Relaxed structures from a DFT study of interstitial O in a stack of monoclinic HfO2(001) between TiN(111) electrodes

They can include metastable forms and reference structures, such as a clean host or a free molecule. Learned potentials proposed many of the starting structures, and made any amorphous part.

A periodic cell (Hf72N60O145Ti80, net moment 0.4 μB), relaxed in r2SCAN:
357
Lattice="15.3412 0 0 0 10.3626 0 -0.6477 1.15 25.4566" pbc="T T T"
Ti 14.109 2.763 0
Ti 6.433 5.359 -0.001
Ti 4.865 7.949 0.015
Ti 9.416 0.073 0.139
Ti 0.288 0.204 0.076
Ti 6.453 0.154 0.076
Ti 1.747 2.708 0.106
Ti 4.885 2.689 0.06
Ti 7.96 2.77 0.095
Ti 9.422 5.321 0.114
Ti 0.246 5.39 0.099
Ti 1.747 7.922 0.111
Ti 7.909 7.935 0.067
N 1.857 0.986 1.134
N 4.862 0.992 1.149
N 11.036 1.004 1.135
N 14.083 1.036 1.135
N 3.349 3.584 1.133
N 6.406 3.619 1.139
N 12.555 3.633 1.126
N 1.839 6.168 1.112
N 4.86 6.179 1.122
N 11.03 6.186 1.106
N 14.043 6.224 1.14
N 0.237 8.793 1.145
N 12.534 8.811 1.109
N 7.942 1.018 1.227
N 0.267 3.605 1.156
N 9.499 3.583 1.174
N 7.936 6.192 1.179
N 9.481 8.732 1.186
N 3.332 8.757 1.153
N 6.417 8.758 1.172
Ti 3.341 1.828 2.327
Ti 12.563 1.861 2.291
Ti 4.873 4.446 2.304
Ti 1.829 4.475 2.334
Ti 11.039 4.467 2.315
Ti 14.06 4.462 2.313
Ti 3.335 7.013 2.311
Ti 12.541 7.037 2.277
Ti 1.819 9.64 2.329
Ti 4.877 9.631 2.328
Ti 11.025 9.647 2.346
Ti 14.06 9.645 2.307
Ti 0.279 1.868 2.379
Ti 6.428 1.884 2.376
Ti 9.463 1.894 2.383
Ti 7.927 4.465 2.371
Ti 6.42 7.024 2.363
Ti 0.257 7.064 2.362
Ti 9.477 7.067 2.353
Ti 7.944 9.623 2.394
N 1.807 2.719 3.589
N 4.869 2.726 3.582
N 7.948 2.741 3.62
N 11.021 2.743 3.586
N 14.069 2.739 3.564
N 0.269 5.316 3.582
N 3.337 5.314 3.577
N 6.403 5.316 3.593
N 9.485 5.32 3.605
N 12.54 5.341 3.561
N 1.805 7.891 3.587
N 4.877 7.891 3.574
N 7.95 7.902 3.616
N 11.017 7.918 3.587
N 14.061 7.923 3.564
N 0.265 10.488 3.578
N 3.338 10.484 3.57
N 6.413 10.497 3.594
N 9.491 10.503 3.614
N 12.539 10.519 3.568
Ti 1.797 0.979 4.823
Ti 4.872 0.974 4.805
Ti 7.942 1.013 4.837
Ti 14.078 1.012 4.803
Ti 0.284 3.601 4.817
Ti 3.33 3.581 4.802
Ti 6.416 3.584 4.833
Ti 12.535 3.59 4.818
Ti 4.846 6.154 4.814
Ti 7.942 6.2 4.843
Ti 14.085 6.196 4.796
Ti 0.281 8.776 4.812
Ti 3.342 8.751 4.803
Ti 6.404 8.766 4.838
Ti 12.543 8.776 4.825
Ti 11.027 1.028 4.86
Ti 9.464 3.602 4.874
Ti 1.785 6.158 4.852
Ti 11.008 6.211 4.853
Ti 9.476 8.782 4.877
N 0.281 1.834 6.012
N 3.345 1.834 5.995
N 6.402 1.843 6.027
N 9.492 1.87 6.026
N 12.51 1.914 6.044
N 1.82 4.42 6.044
N 14.087 4.447 6
N 4.852 4.465 6
N 11.015 4.47 6.035
N 0.267 7.019 6.022
N 3.34 7.025 6.016
N 6.4 7.007 6.031
N 9.493 7.049 6.032
N 12.505 7.087 6.036
N 1.816 9.579 6.014
N 4.868 9.648 5.968
N 14.094 9.628 6.015
N 11.021 9.653 6.044
N 7.923 4.447 6.058
N 7.927 9.629 6.064
Ti 1.827 2.658 7.127
Ti 4.859 2.738 7.077
Ti 14.084 2.679 7.074
Ti 0.254 5.266 7.144
Ti 6.402 5.264 7.135
Ti 9.457 5.347 7.143
Ti 12.619 5.341 7.072
Ti 1.804 7.854 7.149
Ti 4.909 7.942 7.061
Ti 14.074 7.861 7.09
Ti 3.345 10.448 7.087
Ti 0.295 10.453 7.136
Ti 6.393 10.456 7.118
Ti 9.466 10.541 7.148
Ti 12.621 10.526 7.079
Ti 7.942 2.68 7.216
Ti 3.355 5.303 7.194
Ti 7.939 7.858 7.21
Ti 11.007 2.814 7.272
Ti 11.005 7.993 7.268
O 1.892 0.85 8.368
O 14.054 1.068 8.417
O 3.345 3.397 8.412
O 13.93 6.189 8.445
O 3.35 8.733 8.417
O 6.244 8.7 8.471
O 7.931 0.871 8.553
O 6.136 3.445 8.578
O 0.491 3.462 8.571
O 7.914 6.077 8.552
O 0.517 8.725 8.594
O 11.195 2.881 9.31
O 11.207 8.035 9.309
Hf 4.261 6.993 9.635
Hf 9.506 1.896 9.696
Hf 9.507 7.067 9.691
Hf 4.761 2.222 9.812
Hf 2.149 4.565 9.769
Hf 14.959 7.257 9.837
Hf 14.955 2.124 9.913
Hf 7.313 4.536 9.925
Hf 12.218 4.498 9.861
Hf 12.22 9.645 9.874
Hf 2.09 9.719 9.868
Hf 7.304 9.678 9.928
O 5.654 0.517 10.32
O 5.597 5.678 10.335
O 10.597 5.535 10.405
O 0.548 5.603 10.446
O 10.612 10.722 10.4
O 0.523 10.824 10.53
O 13.747 3.433 10.86
O 13.775 8.603 10.852
O 3.504 3.421 10.985
O 8.693 3.35 10.99
O 3.524 8.549 10.985
O 8.742 8.517 10.968
O 3.233 0.815 11.053
O 8.283 0.77 11.24
O 13.445 0.861 11.203
O 3.16 5.953 11.185
O 13.473 6.031 11.204
O 8.26 5.952 11.251
O 0.964 3.223 11.392
O 6.136 3.343 11.379
O 1.013 8.461 11.354
O 6.292 8.725 11.583
O 11.457 3.677 11.875
O 11.479 8.859 11.881
Hf 4.694 4.824 12.136
Hf 14.908 4.808 12.139
Hf 4.715 9.996 12.085
Hf 9.827 4.826 12.236
Hf 9.835 10.004 12.224
Hf 14.865 9.995 12.151
Hf 2.416 2.206 12.507
Hf 2.428 7.429 12.543
Hf 7.562 2.218 12.571
Hf 12.654 2.253 12.579
Hf 7.559 7.433 12.58
Hf 12.672 7.419 12.576
O 0.88 0.902 13.009
O 5.96 0.997 12.957
O 11.012 1.107 12.958
O 0.865 6.128 12.981
O 5.974 6.162 12.958
O 11.021 6.286 12.957
O 4.003 3.328 13.497
O 14.252 3.303 13.501
O 4.02 8.519 13.517
O 14.259 8.478 13.511
O 9.119 3.322 13.585
O 9.127 8.515 13.589
O 3.564 0.696 13.738
O 13.804 0.65 13.814
O 8.656 0.704 13.821
O 13.811 5.83 13.817
O 3.575 5.878 13.772
O 8.68 5.876 13.837
O 1.602 3.047 14.253
O 6.694 3.08 14.272
O 1.601 8.236 14.277
O 6.732 8.204 14.348
O 11.95 2.89 14.51
O 11.959 8.064 14.51
Hf 5.111 1.792 14.741
Hf 0.009 1.769 14.763
Hf 10.238 1.787 14.814
Hf 0 6.957 14.769
Hf 5.119 6.974 14.769
Hf 10.245 6.968 14.819
Hf 2.878 4.384 15.163
Hf 8 4.39 15.205
Hf 13.134 4.374 15.223
Hf 2.889 9.578 15.169
Hf 8.002 9.571 15.215
Hf 13.13 9.553 15.229
O 11.425 5.471 15.528
O 11.422 10.647 15.518
O 1.264 5.596 15.57
O 6.369 5.597 15.583
O 1.267 10.775 15.581
O 6.369 10.782 15.571
O 4.442 3.277 16.119
O 14.702 3.264 16.147
O 4.449 8.458 16.134
O 9.569 3.278 16.183
O 14.704 8.445 16.163
O 9.576 8.454 16.195
O 9.104 0.741 16.415
O 14.235 0.742 16.428
O 3.997 5.918 16.414
O 9.103 5.922 16.438
O 14.231 5.929 16.434
O 3.994 11.102 16.384
O 2.091 3.63 16.972
O 7.174 3.591 16.971
O 2.102 8.813 16.99
O 7.198 8.796 17.01
O 12.404 3.731 17.134
O 12.402 8.912 17.135
Hf 0.455 4.827 17.404
Hf 5.554 4.811 17.395
Hf 10.677 4.815 17.417
Hf 0.455 10.001 17.411
Hf 5.55 9.991 17.388
Hf 10.668 9.984 17.407
Hf 3.318 2.224 17.798
Hf 8.441 2.222 17.82
Hf 13.587 2.222 17.836
Hf 3.32 7.401 17.818
Hf 8.451 7.402 17.845
Hf 13.579 7.408 17.858
O 11.853 1.137 18.093
O 11.847 6.338 18.11
O 6.819 0.988 18.224
O 1.673 1.058 18.169
O 1.68 6.227 18.189
O 6.819 6.175 18.232
O -0.199 3.347 18.772
O 4.882 3.329 18.752
O 10.001 3.32 18.779
O -0.198 8.526 18.806
O 4.886 8.51 18.762
O 10.006 8.514 18.81
O 9.544 5.853 19.042
O 9.522 11.023 19.006
O 4.435 11.053 19.012
O 4.444 5.872 19.057
O 14.674 5.87 19.056
O 14.671 11.038 19.056
O 2.533 2.963 19.623
O 7.613 2.995 19.597
O 2.532 8.129 19.65
O 7.631 8.155 19.651
O 12.872 2.823 19.756
O 12.852 8.029 19.783
Hf 11.144 1.727 19.991
Hf 6.008 1.766 20.017
Hf 6.025 6.936 20.045
Hf 11.129 6.934 20.033
Hf 0.883 1.79 20.052
Hf 0.873 6.973 20.073
Hf 3.722 4.388 20.426
Hf 8.9 4.36 20.443
Hf 14.017 4.381 20.445
Hf 3.729 9.575 20.409
Hf 8.867 9.594 20.453
Hf 14.023 9.565 20.482
O 12.306 5.458 20.666
O 12.31 10.613 20.697
O 2.102 5.57 20.813
O 2.107 10.742 20.778
O 7.287 5.595 20.956
O 7.241 10.777 20.971
O 10.545 3.293 21.319
O 0.205 3.234 21.414
O 5.291 3.237 21.368
O 5.312 8.428 21.37
O 10.445 8.459 21.409
O 0.194 8.403 21.48
O 4.863 11.065 21.624
O 9.946 11.067 21.551
O 4.911 5.841 21.708
O -0.271 5.863 21.708
O 9.948 5.881 21.66
O -0.267 11.049 21.69
O 8.098 3.467 22.167
O 2.926 3.658 22.226
O 7.987 8.718 22.293
O 2.984 8.877 22.257
O 13.264 3.841 22.366
O 13.273 9.065 22.49
Hf 6.431 4.597 22.623
Hf 1.27 4.757 22.718
Hf 11.524 4.777 22.682
Hf 6.304 9.869 22.666
Hf 11.45 9.926 22.699
Hf 1.316 9.95 22.739
Hf 14.043 2.043 22.858
Hf 4.032 2.151 22.941
Hf 9.677 2.298 22.943
Hf 4.102 7.328 22.928
Hf 14.085 7.264 22.917
Hf 9.382 7.454 22.94
O 12.114 1.468 23.102
O 12.184 6.612 23.169
O 2.27 1.254 23.331
O 2.48 6.273 23.319
O 5.674 3.116 24.064
O 5.725 8.297 24.087
O -0.119 3.063 24.19
O 7.363 5.624 24.153
O 4.55 10.784 24.216
O 7.265 10.78 24.238
O 10.127 10.929 24.237
O 8.723 2.951 24.546
Ti 11.936 1.293 25.251
Ti 2.659 6.403 25.333
Ti 11.93 6.488 25.271
Ti 2.689 1.187 25.353
Ti 10.391 3.887 25.425
Ti 10.348 9.095 25.412
Ti 13.437 9.121 25.413

A periodic cell (Hf72N60O145Ti80, net moment 0.4 μB), relaxed in r2SCAN:
357
Lattice="15.3412 0 0 0 10.3626 0 -0.6477 1.15 25.4566" pbc="T T T"
Ti 4.869 7.966 0.011
Ti 9.422 0.086 0.131
Ti 0.297 0.22 0.072
Ti 6.458 0.171 0.07
Ti 1.754 2.722 0.107
Ti 4.889 2.705 0.053
Ti 7.97 2.789 0.087
Ti 9.43 5.335 0.106
Ti 0.256 5.405 0.093
Ti 1.752 7.94 0.115
Ti 7.917 7.953 0.059
N 1.864 1.001 1.132
N 4.866 1.008 1.143
N 11.049 1.019 1.124
N 14.091 1.053 1.128
N 3.352 3.599 1.129
N 6.412 3.635 1.127
N 12.566 3.65 1.115
N 1.845 6.184 1.11
N 4.862 6.193 1.116
N 11.039 6.201 1.098
N 14.053 6.239 1.13
N 0.243 8.808 1.14
N 12.546 8.827 1.098
N 7.949 1.037 1.214
N 0.272 3.621 1.151
N 9.511 3.599 1.162
N 7.944 6.21 1.167
N 9.493 8.748 1.175
N 3.338 8.774 1.152
N 6.421 8.776 1.163
Ti 3.347 1.845 2.325
Ti 12.574 1.881 2.28
Ti 1.835 4.487 2.33
Ti 4.875 4.465 2.29
Ti 11.049 4.483 2.304
Ti 14.068 4.482 2.305
Ti 3.345 7.029 2.306
Ti 9.488 7.084 2.341
Ti 12.554 7.055 2.265
Ti 1.829 9.659 2.33
Ti 4.882 9.651 2.325
Ti 11.038 9.663 2.335
Ti 14.069 9.661 2.298
Ti 0.289 1.883 2.378
Ti 6.435 1.897 2.365
Ti 9.474 1.912 2.365
Ti 7.937 4.48 2.355
Ti 6.42 7.043 2.35
Ti 0.264 7.078 2.359
Ti 7.955 9.641 2.377
N 12.552 0.173 3.557
N 1.815 2.732 3.591
N 4.875 2.748 3.568
N 7.963 2.761 3.599
N 11.037 2.761 3.572
N 14.078 2.757 3.56
N 0.277 5.332 3.576
N 3.34 5.333 3.57
N 6.412 5.341 3.568
N 9.501 5.339 3.589
N 12.554 5.358 3.553
N 1.809 7.908 3.587
N 4.878 7.919 3.566
N 7.963 7.919 3.593
N 11.034 7.934 3.571
N 14.069 7.94 3.555
N 0.273 10.507 3.575
N 3.338 10.507 3.576
N 6.416 10.516 3.577
N 9.51 10.52 3.594
Ti 1.789 0.987 4.836
Ti 4.868 1.007 4.796
Ti 7.965 1.028 4.799
Ti 11.031 1.049 4.84
Ti 14.087 1.034 4.801
Ti 0.284 3.622 4.804
Ti 3.335 3.596 4.796
Ti 6.426 3.624 4.799
Ti 9.491 3.618 4.849
Ti 12.55 3.609 4.816
Ti 1.796 6.177 4.84
Ti 4.867 6.172 4.812
Ti 7.954 6.219 4.814
Ti 11.026 6.229 4.836
Ti 14.097 6.216 4.799
Ti 0.287 8.806 4.804
Ti 3.329 8.765 4.806
Ti 6.438 8.781 4.803
Ti 12.556 8.787 4.817
Ti 9.487 8.795 4.864
N 0.282 1.845 6.019
N 3.35 1.855 6.01
N 6.431 1.874 5.972
N 9.51 1.889 6.003
N 12.519 1.931 6.035
N 1.824 4.432 6.019
N 4.87 4.501 5.975
N 7.948 4.475 6.026
N 11.031 4.49 6.023
N 14.095 4.471 5.996
N 0.277 7.026 6.024
N 3.344 7.032 6.018
N 6.412 7.054 5.991
N 9.514 7.07 6.012
N 12.522 7.109 6.033
N 1.817 9.603 6.017
N 7.967 9.639 6.027
N 14.095 9.65 5.997
N 4.863 9.659 5.954
N 11.031 9.67 6.026
Ti 1.811 2.705 7.128
Ti 14.102 2.709 7.087
Ti 4.951 2.814 7.054
Ti 6.435 5.315 7.102
Ti 9.481 5.38 7.118
Ti 12.63 5.364 7.068
Ti 1.798 7.877 7.144
Ti 14.101 7.89 7.096
Ti 4.914 7.954 7.053
Ti 0.269 10.424 7.144
Ti 6.413 10.47 7.061
Ti 12.631 10.547 7.072
Ti 9.482 10.562 7.117
Ti 7.957 2.708 7.158
Ti 0.275 5.237 7.156
Ti 3.355 5.296 7.178
Ti 7.949 7.869 7.164
Ti 3.356 10.454 7.169
Ti 11.019 2.834 7.265
Ti 11.024 8.016 7.267
O 4.967 1.061 8.083
O 13.975 1.068 8.423
O 3.363 3.355 8.416
O 6.362 3.602 8.385
O 13.962 6.237 8.43
O 3.398 8.637 8.398
O 6.306 8.755 8.425
O 7.93 0.874 8.545
O 0.427 3.51 8.55
O 7.93 6.07 8.54
O 0.411 8.717 8.545
O 11.2 2.871 9.291
O 11.201 8.052 9.292
Hf 4.192 6.936 9.642
Hf 4.042 1.677 9.712
Hf 9.507 1.882 9.678
Hf 9.507 7.072 9.683
Hf 2.147 4.525 9.797
Hf 2.102 9.619 9.822
Hf 15 2.069 9.882
Hf 12.22 4.478 9.874
Hf 14.998 7.243 9.873
Hf 12.221 9.658 9.881
Hf 7.258 4.538 9.958
Hf 7.2 9.74 9.975
O 5.573 5.672 10.335
O 10.616 5.554 10.407
O 10.61 10.729 10.406
O 0.544 5.559 10.462
O 0.535 10.741 10.463
O 5.511 10.825 10.461
O 13.753 3.397 10.833
O 13.754 8.577 10.837
O 8.716 3.345 10.931
O 8.689 8.54 10.918
O 3.504 3.296 11.014
O 3.502 8.462 10.998
O 8.254 0.782 11.238
O 13.467 0.828 11.199
O 3.132 5.873 11.198
O 8.27 5.961 11.239
O 13.475 6.009 11.2
O 3.078 0.66 11.292
O 0.954 3.182 11.407
O 0.951 8.375 11.427
O 6.288 3.547 11.6
O 6.269 8.703 11.616
O 11.456 3.655 11.857
O 11.446 8.829 11.855
Hf 14.89 4.765 12.139
Hf 14.887 9.952 12.143
Hf 4.696 4.763 12.15
Hf 9.817 4.805 12.218
Hf 4.693 9.949 12.195
Hf 9.807 9.986 12.214
Hf 2.392 2.202 12.585
Hf 7.532 2.23 12.585
Hf 12.651 2.218 12.565
Hf 2.406 7.369 12.567
Hf 7.533 7.407 12.58
Hf 12.654 7.399 12.563
O 0.841 0.891 13.02
O 5.941 0.988 13
O 11.006 1.076 12.951
O 0.855 6.06 13.01
O 5.933 6.168 12.965
O 11.014 6.254 12.959
O 14.238 3.268 13.503
O 14.236 8.451 13.508
O 3.999 3.307 13.552
O 9.111 3.302 13.567
O 3.987 8.47 13.56
O 9.11 8.482 13.567
O 3.56 0.669 13.832
O 8.661 0.663 13.827
O 3.555 5.847 13.797
O 8.665 5.846 13.832
O 13.787 5.802 13.815
O 13.778 10.982 13.817
O 1.578 3.024 14.309
O 1.579 8.201 14.295
O 6.721 3.009 14.361
O 6.719 8.181 14.363
O 11.934 2.873 14.495
O 11.934 8.053 14.494
Hf -0.027 1.738 14.777
Hf 5.108 1.768 14.796
Hf 10.226 1.763 14.805
Hf -0.022 6.925 14.773
Hf 5.104 6.946 14.783
Hf 10.228 6.945 14.809
Hf 2.872 4.37 15.195
Hf 7.996 4.37 15.213
Hf 13.113 4.351 15.22
Hf 2.866 9.544 15.201
Hf 7.994 9.547 15.216
Hf 13.113 9.528 15.222
O 11.414 5.457 15.531
O 11.413 10.633 15.522
O 1.252 5.58 15.593
O 6.354 5.564 15.589
O 1.243 10.745 15.592
O 6.358 10.741 15.595
O 14.683 3.246 16.155
O 4.435 3.259 16.161
O 9.564 3.258 16.18
O 4.437 8.433 16.162
O 9.568 8.437 16.188
O 14.688 8.425 16.167
O 3.987 5.897 16.432
O 9.094 5.909 16.439
O 14.214 5.91 16.437
O 3.988 11.078 16.431
O 9.094 11.087 16.42
O 14.215 11.086 16.435
O 2.084 3.62 17.006
O 7.183 3.596 17.007
O 2.086 8.796 17.021
O 7.197 8.777 17.025
O 12.387 3.711 17.134
O 12.386 8.889 17.133
Hf 0.444 4.814 17.413
Hf 5.551 4.793 17.411
Hf 10.668 4.802 17.416
Hf 0.438 9.986 17.42
Hf 5.546 9.968 17.409
Hf 10.659 9.971 17.405
Hf 3.313 2.207 17.82
Hf 8.438 2.206 17.823
Hf 13.575 2.209 17.839
Hf 3.314 7.382 17.835
Hf 8.446 7.387 17.846
Hf 13.569 7.393 17.857
O 11.846 1.12 18.099
O 11.84 6.321 18.116
O 1.658 1.047 18.178
O 6.81 0.98 18.233
O 1.669 6.215 18.203
O 6.809 6.172 18.238
O -0.208 3.332 18.78
O 4.879 3.316 18.776
O 9.997 3.305 18.78
O -0.208 8.511 18.814
O 4.88 8.493 18.782
O 10.001 8.5 18.809
O 9.538 5.839 19.043
O 4.432 11.038 19.035
O 9.517 11.009 19.009
O 4.438 5.859 19.068
O 14.663 5.857 19.058
O 14.658 11.024 19.061
O 2.531 2.942 19.649
O 7.616 2.977 19.611
O 2.529 8.113 19.67
O 7.63 8.145 19.66
O 12.864 2.813 19.762
O 12.845 8.019 19.789
Hf 11.137 1.719 19.991
Hf 6.004 1.76 20.025
Hf 6.02 6.931 20.049
Hf 11.122 6.926 20.031
Hf 0.872 1.779 20.057
Hf 0.865 6.963 20.077
Hf 8.896 4.35 20.44
Hf 3.718 4.38 20.436
Hf 14.01 4.373 20.446
Hf 3.723 9.565 20.419
Hf 8.865 9.584 20.451
Hf 14.016 9.556 20.485
O 12.3 5.45 20.667
O 12.301 10.6 20.699
O 2.093 5.557 20.819
O 2.096 10.727 20.782
O 7.283 5.585 20.954
O 7.239 10.767 20.973
O 10.545 3.293 21.318
O 0.2 3.228 21.419
O 5.29 3.233 21.38
O 5.312 8.424 21.379
O 10.447 8.459 21.408
O 0.189 8.398 21.486
O 4.862 11.062 21.633
O 9.941 11.068 21.552
O 4.908 5.839 21.713
O -0.276 5.859 21.707
O 9.944 5.881 21.658
O -0.273 11.046 21.69
O 8.097 3.465 22.171
O 2.927 3.664 22.243
O 7.988 8.713 22.298
O 2.986 8.88 22.273
O 13.266 3.847 22.376
O 13.275 9.071 22.507
Hf 6.432 4.598 22.621
Hf 1.264 4.754 22.722
Hf 11.522 4.782 22.678
Hf 6.308 9.867 22.662
Hf 11.45 9.931 22.694
Hf 1.312 9.951 22.741
Hf 14.049 2.048 22.859
Hf 4.034 2.151 22.943
Hf 9.68 2.302 22.939
Hf 4.102 7.326 22.93
Hf 14.084 7.263 22.914
Hf 9.388 7.454 22.938
O 12.117 1.474 23.095
O 12.18 6.619 23.165
O 2.268 1.257 23.329
O 2.475 6.276 23.32
O 5.675 3.123 24.068
O 7.368 5.635 24.147
O 5.726 8.306 24.09
O -0.103 3.079 24.184
O 4.545 10.799 24.223
O 7.267 10.791 24.231
O 10.133 10.937 24.233
O 8.731 2.964 24.542
Ti 11.944 1.308 25.242
Ti 2.661 6.418 25.333
Ti 11.937 6.503 25.266
Ti 2.692 1.199 25.352
Ti 10.398 3.9 25.416
Ti 13.474 3.926 25.446
Ti 5.79 6.527 25.447
Ti 10.357 9.108 25.405
Ti 13.447 9.135 25.398
